Relaxed structures: P3221 SiO2(01-11) on R-3c Al2O3(01-12)

2 cells of SiO2(01-11) on 3 of Al2O3(01-12), with [2-1-10] along [01-1-1]; the film is strained by +4.9% and +4.1% in the plane and −1.6% along its normal. The learned potential PET-MAD placed the film on the substrate, for up to three pairs of terminations. DFT then relaxed up to 6 Å on each side of the interface, with the rest of the substrate held and the rest of the film rigid, and the same atoms of each slab alone.

The interface (60 Al, 162 O and 36 Si atoms), relaxed in r2SCAN+rVV10:
258
Lattice="0 5.1145 0 -14.2472 0 0 0 0 50.4" pbc="T T F"
O -11.106 1.017 7.183
O -6.357 1.017 7.183
O -1.608 1.017 7.183
O -10.264 3.575 7.184
O -5.515 3.575 7.184
O -0.766 3.575 7.184
Al -9.633 0.123 7.591
Al -4.884 0.123 7.591
Al -0.135 0.123 7.591
Al -11.737 2.68 7.592
Al -6.988 2.68 7.592
Al -2.239 2.68 7.592
O -13.317 1.597 8.097
O -8.568 1.597 8.097
O -3.819 1.597 8.097
O -12.803 4.154 8.098
O -8.053 4.154 8.098
O -3.304 4.154 8.098
Al -11.89 0.474 8.873
Al -7.141 0.474 8.873
Al -2.392 0.474 8.873
Al -14.229 3.032 8.873
Al -9.48 3.032 8.873
Al -4.731 3.032 8.873
O -11.137 2.291 9.322
O -6.388 2.291 9.322
O -1.639 2.291 9.322
O -10.233 4.849 9.323
O -5.484 4.849 9.323
O -0.735 4.849 9.323
O -12.609 0.562 10.599
O -7.86 0.562 10.599
O -3.111 0.562 10.599
O -13.511 3.118 10.599
O -8.762 3.118 10.599
O -4.013 3.118 10.599
Al -11.872 2.348 10.984
Al -7.122 2.348 10.984
Al -2.373 2.348 10.984
Al -9.499 4.905 10.986
Al -4.75 4.905 10.986
Al -0.001 4.905 10.986
O -10.418 1.233 11.693
O -5.669 1.233 11.693
O -0.92 1.233 11.693
O -10.953 3.791 11.693
O -6.203 3.791 11.693
O -1.454 3.791 11.693
Al -11.873 0.119 12.4
Al -7.124 0.119 12.4
Al -2.374 0.119 12.4
Al -9.498 2.676 12.4
Al -4.749 2.676 12.4
Al 0 2.676 12.4
O -12.6 1.909 12.756
O -7.851 1.909 12.756
O -3.102 1.909 12.756
O -13.52 4.466 12.756
O -8.771 4.466 12.756
O -4.022 4.466 12.756
O -11.145 0.206 14.101
O -6.396 0.206 14.101
O -1.647 0.206 14.101
O -10.225 2.763 14.101
O -5.476 2.763 14.101
O -0.727 2.763 14.101
Al -11.873 1.996 14.456
Al -7.124 1.996 14.456
Al -2.374 1.996 14.456
Al -9.498 4.553 14.456
Al -4.749 4.553 14.456
Al 0 4.553 14.456
O -13.327 0.881 15.164
O -8.578 0.881 15.164
O -3.829 0.881 15.164
O -12.793 3.438 15.164
O -8.044 3.438 15.164
O -3.295 3.438 15.164
Al -9.498 2.323 15.872
Al -4.749 2.323 15.872
Al 0 2.323 15.872
Al -11.873 4.881 15.872
Al -7.124 4.881 15.872
Al -2.374 4.881 15.872
O -11.145 1.556 16.228
O -6.396 1.556 16.228
O -1.647 1.556 16.228
O -10.225 4.114 16.228
O -5.476 4.114 16.228
O -0.727 4.114 16.228
O -13.52 2.411 17.573
O -8.771 2.411 17.573
O -4.022 2.411 17.573
O -12.6 4.968 17.573
O -7.851 4.968 17.573
O -3.102 4.968 17.573
Al -11.873 1.643 17.928
Al -7.124 1.643 17.928
Al -2.374 1.643 17.928
Al -9.498 4.201 17.928
Al -4.749 4.201 17.928
Al 0 4.201 17.928
O -0.916 0.537 18.601
O -6.211 3.079 18.64
O -1.449 3.094 18.598
O -10.411 0.522 18.657
O -5.679 0.521 18.655
O -10.94 3.077 18.671
Al -4.741 1.959 19.333
Al -0.029 1.99 19.329
Al -11.884 4.516 19.34
Al -2.346 4.54 19.322
Al -9.505 1.965 19.424
Al -7.115 4.515 19.39
O -12.627 1.203 19.644
O -3.998 3.751 19.649
O -3.102 1.217 19.701
O -13.504 3.764 19.733
O -7.853 1.186 19.778
O -8.773 3.75 19.791
O -5.489 2.088 21.048
O -0.711 2.066 20.987
O -1.653 4.604 20.97
O -10.275 1.96 21.132
O -6.353 4.529 21.078
O -11.173 4.668 21.076
Al -12.002 1.267 21.294
Al -4.63 3.866 21.302
Al -2.302 1.266 21.432
Al -7.102 1.272 21.508
Al -0.088 3.839 21.462
Al -9.491 4.019 21.488
O -3.817 0.154 22.076
O -13.257 0.181 22.183
O -12.784 2.598 22.221
O -3.375 2.729 22.19
O -8.521 0.254 22.277
O -7.978 2.757 22.309
Al -4.753 1.556 22.682
Al -11.897 4.016 22.824
Al -9.497 1.859 22.879
Al -7.02 4.216 22.943
Al -0.089 1.666 22.984
Al -2.326 4.253 23.013
O -6.223 0.675 23.132
O -1.611 0.814 23.066
O -0.761 3.362 23.135
O -10.215 3.521 23.059
O -5.626 2.994 23.589
O -10.346 1.231 24.258
O -12.437 4.284 24.406
O -3.255 4.369 24.489
O -13.939 1.447 25.059
O -7.103 4.095 25.09
Si -6.042 2.803 25.177
Si -13.11 0 25.538
O -6.944 1.557 25.709
Si -10.4 1.058 25.848
O -2.05 2.486 25.865
Si -3.226 3.621 25.864
Si -0.463 2.54 26.14
O -4.718 2.918 26.082
O -9.17 0.05 26.221
Si -7.575 0.135 26.193
O -14.179 4.083 26.207
O -11.856 0.57 26.412
O -10.056 2.355 26.774
O -2.936 4.639 27.078
O -0.211 1.959 27.611
O -7.036 4.814 27.638
Si -10.087 2.545 28.385
Si -2.977 0.019 28.601
O -3.754 1.433 28.644
O -11.086 3.752 28.684
O -6.01 2.75 28.791
O -13.124 0.191 28.854
O -8.601 2.978 28.9
Si -7.213 3.814 28.912
Si -0.146 1.151 28.996
O -1.489 0.265 29.201
O -10.614 1.199 29.151
Si -4.543 2.583 29.442
O -3.738 3.985 29.445
Si -11.639 5.065 29.409
O -14.147 2.16 30.243
O -7.024 4.717 30.243
O -4.755 2.158 30.968
O -11.879 4.715 30.968
Si -0.16 2.364 31.824
Si -7.284 4.921 31.824
O -3.217 0.27 32.002
O -8.423 0.947 32.04
O -10.34 2.827 32.002
O -1.299 3.504 32.04
Si -4.541 1.191 32.242
Si -11.664 3.748 32.242
O -0.665 0.948 32.438
O -7.789 3.506 32.438
O -5.87 0.276 32.483
O -12.994 2.833 32.483
Si -8.923 2.362 32.655
Si -1.799 4.919 32.655
O -4.311 2.16 33.512
O -11.435 4.717 33.512
O -9.166 2.158 34.238
O -2.043 4.715 34.238
Si -4.571 2.364 35.094
Si -11.695 4.921 35.094
O -7.628 0.27 35.272
O -12.834 0.947 35.309
O -0.504 2.827 35.272
O -5.71 3.504 35.309
Si -8.952 1.191 35.512
Si -1.828 3.748 35.512
O -5.076 0.948 35.708
O -12.2 3.506 35.708
O -10.281 0.276 35.753
O -3.158 2.833 35.753
Si -13.334 2.362 35.924
Si -6.21 4.919 35.924
O -8.722 2.16 36.782
O -1.599 4.717 36.782
O -13.578 2.158 37.508
O -6.454 4.715 37.508
Si -9.026 2.441 38.341
Si -1.903 4.998 38.341
O -12.073 0.172 38.401
O -2.863 1.148 38.434
O -4.95 2.729 38.401
O -9.987 3.705 38.434
Si -13.256 1.207 38.748
Si -6.133 3.764 38.748
O -9.604 1.1 38.989
O -2.48 3.658 38.989
Si -3.533 2.423 39.181
Si -10.657 4.98 39.181
O -0.451 0.34 39.255
O -7.574 2.897 39.255
O -12.805 2.198 39.899
O -5.682 4.755 39.899
O -3.86 2.157 40.703
O -10.983 4.715 40.703
Si -0.68 0.068 41.183
Si -7.804 2.625 41.183
O -2.248 0.204 41.273
O -9.372 2.762 41.273
O -7.18 1.183 41.372
Si -13.213 2.535 41.444
O -0.056 3.74 41.372
Si -6.089 5.092 41.444
O -14.026 1.192 41.867
O -6.902 3.749 41.867
Si -3.399 1.229 42.024
Si -10.522 3.786 42.024
O -4.767 0.307 42.25
O -11.89 2.864 42.25
O -2.826 1.996 43.22
O -9.949 4.553 43.22

The strained slab of P3221 SiO2(01-11) alone (72 O and 36 Si atoms), relaxed in r2SCAN+rVV10:
108
Lattice="0 5.1145 0 -14.2472 0 0 0 0 32" pbc="T T F"
O -11.207 0.565 6.733
O -4.083 3.125 6.733
O -6.125 1.084 7.605
O -13.247 3.638 7.605
O -8.665 0.096 7.669
O -13.624 1.039 7.682
Si -5.316 2.494 7.701
O -1.541 2.651 7.668
O -6.498 3.6 7.682
Si -12.44 5.049 7.702
Si -10.15 0.655 8.028
Si -3.025 3.212 8.028
Si -14.233 2.459 8.169
Si -7.11 5.019 8.169
O -9.962 2.031 8.892
O -4.165 2.357 8.898
O -2.837 4.588 8.891
O -11.29 4.913 8.899
O -0.048 2.365 9.778
O -7.171 4.924 9.778
Si -9.985 2.324 10.522
Si -2.861 4.881 10.522
O -12.998 0.278 10.815
O -5.874 2.836 10.814
O -1.386 0.329 10.933
O -8.509 2.887 10.933
O -3.962 0.863 10.952
Si -0.038 1.25 10.97
O -11.086 3.42 10.953
Si -7.161 3.808 10.97
O -10.385 0.915 11.243
O -3.262 3.472 11.243
Si -4.441 2.344 11.432
Si -11.564 4.901 11.432
O -14.146 2.158 12.291
O -7.023 4.715 12.291
O -4.755 2.155 13.017
O -11.878 4.713 13.017
Si -0.16 2.362 13.872
Si -7.283 4.919 13.872
O -3.216 0.268 14.05
O -8.422 0.945 14.088
O -10.339 2.825 14.05
O -1.298 3.502 14.088
Si -4.54 1.189 14.29
Si -11.664 3.746 14.29
O -5.87 0.274 14.531
O -0.664 0.946 14.487
O -12.993 2.831 14.531
O -7.788 3.504 14.487
Si -8.922 2.36 14.703
Si -1.798 4.917 14.703
O -4.31 2.158 15.56
O -11.434 4.715 15.56
O -9.166 2.155 16.286
O -2.042 4.713 16.286
Si -4.571 2.362 17.142
Si -11.694 4.919 17.142
O -7.627 0.268 17.32
O -0.503 2.825 17.32
O -12.833 0.945 17.358
O -5.71 3.502 17.358
Si -8.951 1.189 17.56
Si -1.827 3.746 17.56
O -10.281 0.274 17.801
O -5.076 0.946 17.756
O -3.157 2.831 17.801
O -12.199 3.504 17.756
Si -13.333 2.36 17.972
Si -6.21 4.917 17.972
O -8.721 2.158 18.83
O -1.598 4.715 18.83
O -13.577 2.155 19.555
O -6.453 4.713 19.555
O -12.073 0.17 20.449
Si -9.026 2.439 20.389
O -4.949 2.727 20.449
Si -1.902 4.996 20.389
O -2.862 1.146 20.482
O -9.986 3.703 20.482
Si -13.256 1.205 20.796
Si -6.132 3.762 20.796
O -9.603 1.098 21.037
O -2.479 3.655 21.037
Si -3.533 2.421 21.229
Si -10.656 4.978 21.229
O -0.45 0.338 21.303
O -7.574 2.895 21.303
O -12.805 2.196 21.947
O -5.681 4.753 21.947
O -3.859 2.155 22.751
O -10.982 4.712 22.751
Si -0.679 0.066 23.231
Si -7.803 2.623 23.231
O -2.247 0.202 23.321
O -9.371 2.76 23.321
O -7.179 1.181 23.42
O -0.055 3.738 23.42
Si -13.212 2.533 23.492
Si -6.088 5.09 23.492
O -14.025 1.189 23.915
O -6.901 3.747 23.915
Si -3.398 1.227 24.072
Si -10.521 3.784 24.072
O -4.766 0.305 24.299
O -11.889 2.862 24.299
O -2.825 1.994 25.268
O -9.949 4.551 25.268
